Relaxed structures: F-43m AlSb(110) on Pn-3m Cu2O(110)

1 cell of AlSb(110) on 1 of Cu2O(110), with [1-10] along [001]; the film is strained by −2.7% and −2.7% in the plane and +2.0% along its normal. The learned potential PET-MAD placed the film on the substrate, for up to three pairs of terminations. DFT then relaxed up to 6 Å on each side of the interface, with the rest of the substrate held and the rest of the film rigid, and the same atoms of each slab alone.

The interface (11 Al, 32 Cu, 16 O and 11 Sb atoms), relaxed in r2SCAN+rVV10:
70
Lattice="4.2398 0 0 0 5.996 0 0 0 60.48" pbc="T T F"
Cu 1.817 3.002 7.054
O 2.245 0.005 7.736
O 0.049 3.002 7.707
Cu 3.363 1.411 7.865
Cu 3.365 4.595 7.869
Cu 1.143 0.005 9.183
Cu 0.923 2.997 9.37
O 0.05 0.005 10.683
Cu 3.24 1.518 10.726
O 2.153 3.004 10.75
Cu 3.244 4.486 10.721
Cu 1.06 0 12.205
Cu 1.06 2.998 12.205
O 2.12 0 13.704
Cu 3.18 1.499 13.704
O 0 2.998 13.704
Cu 3.18 4.497 13.704
Cu 1.06 0 15.203
Cu 1.06 2.998 15.203
O 0 0 16.702
Cu 3.18 1.499 16.702
O 2.12 2.998 16.702
Cu 3.18 4.497 16.702
Cu 1.06 0 18.201
Cu 1.06 2.998 18.201
O 2.12 0 19.7
Cu 3.18 1.499 19.7
O 0 2.998 19.7
Cu 3.18 4.497 19.7
Cu 1.06 0 21.199
Cu 1.06 2.998 21.199
O 0 0 22.698
Cu 3.18 1.499 22.698
O 2.12 2.998 22.698
Cu 3.18 4.497 22.698
Cu 1.06 0 24.197
Cu 1.06 2.998 24.197
O 2.224 0.007 25.597
Cu 3.269 4.495 25.63
Cu 3.244 1.528 25.683
O 0.089 3.001 25.762
Cu 0.993 5.952 26.955
Cu 0.753 3.009 27.487
O 3.937 5.902 28.213
Cu 2.755 1.496 28.335
Cu 2.763 4.483 28.593
O 1.593 3.09 29.143
Cu 1.054 0.097 29.67
Al 1.093 2.436 30.743
Sb 3.12 0.781 31.092
Sb 0.942 3.798 33.063
Al 3.064 5.335 33.285
Al 0.962 2.371 35.341
Sb 3.081 0.827 35.441
Sb 0.952 3.791 37.611
Al 3.074 5.338 37.611
Sb 3.072 0.793 39.835
Al 0.955 2.341 39.835
Sb 0.952 3.791 42.058
Al 3.074 5.338 42.058
Sb 3.072 0.793 44.281
Al 0.955 2.341 44.282
Sb 0.952 3.791 46.505
Al 3.074 5.338 46.505
Al 0.955 2.312 48.693
Sb 3.075 0.759 48.755
Sb 0.955 3.798 50.884
Al 3.077 5.369 51.06
Al 0.95 1.826 52.609
Sb 3.07 0.563 53.457

The strained slab of F-43m AlSb(110) alone (11 Al and 11 Sb atoms), relaxed in r2SCAN+rVV10:
22
Lattice="4.2398 0 0 0 5.996 0 0 0 35.84" pbc="T T F"
Sb 3.043 0.51 6.505
Al 0.923 1.792 7.34
Al 3.044 5.323 8.913
Sb 0.924 3.756 9.077
Sb 3.044 0.715 11.214
Al 0.924 2.272 11.282
Sb 0.923 3.744 13.471
Al 3.045 5.291 13.471
Sb 3.043 0.746 15.694
Al 0.925 2.293 15.695
Sb 0.923 3.744 17.918
Al 3.045 5.291 17.918
Sb 3.043 0.746 20.141
Al 0.925 2.293 20.142
Sb 0.923 3.744 22.365
Al 3.045 5.291 22.365
Sb 3.046 0.712 24.615
Al 0.926 2.265 24.553
Sb 0.926 3.751 26.744
Al 3.048 5.321 26.92
Al 0.921 1.779 28.469
Sb 3.041 0.516 29.317
